Relaxed surfaces of Ag2GeMgTe4 (I-4)

Miller indices refer to the conventional cell with roughly a = 6.5 Å, c = 12.3 Å. A slab's termination, or an adsorbate's site, needn't be the most stable one. Unless it was free, the lattice is the bulk crystal's, which may come from another functional.

A (001) slab (6 Ag, 3 Ge, 3 Mg and 12 Te atoms), relaxed in r2SCAN with the first 14 atoms held:
24
Lattice="6.4106 0 0 0 6.4106 0 0 0 33.0602" pbc="T T F"
Te 1.682 1.697 11.816
Te 4.729 4.713 11.816
Mg 3.205 0 13.42
Ag 0 3.205 13.42
Te 4.903 1.524 15.024
Te 1.508 4.887 15.024
Ge 0 0 16.53
Ag 3.205 3.205 16.53
Te 1.524 1.508 18.036
Te 4.887 4.903 18.036
Ag 3.205 0 19.64
Mg 0 3.205 19.64
Te 4.713 1.682 21.244
Te 1.697 4.729 21.244
Te 4.64 1.661 8.649
Te 1.771 4.75 8.649
Mg 0 3.205 9.996
Ag 0 0 10.159
Ge 3.205 3.205 10.186
Ge 3.205 3.205 22.778
Ag 0 0 22.928
Te 1.976 1.51 24.307
Te 4.435 4.9 24.307
Ag 0 3.205 24.444
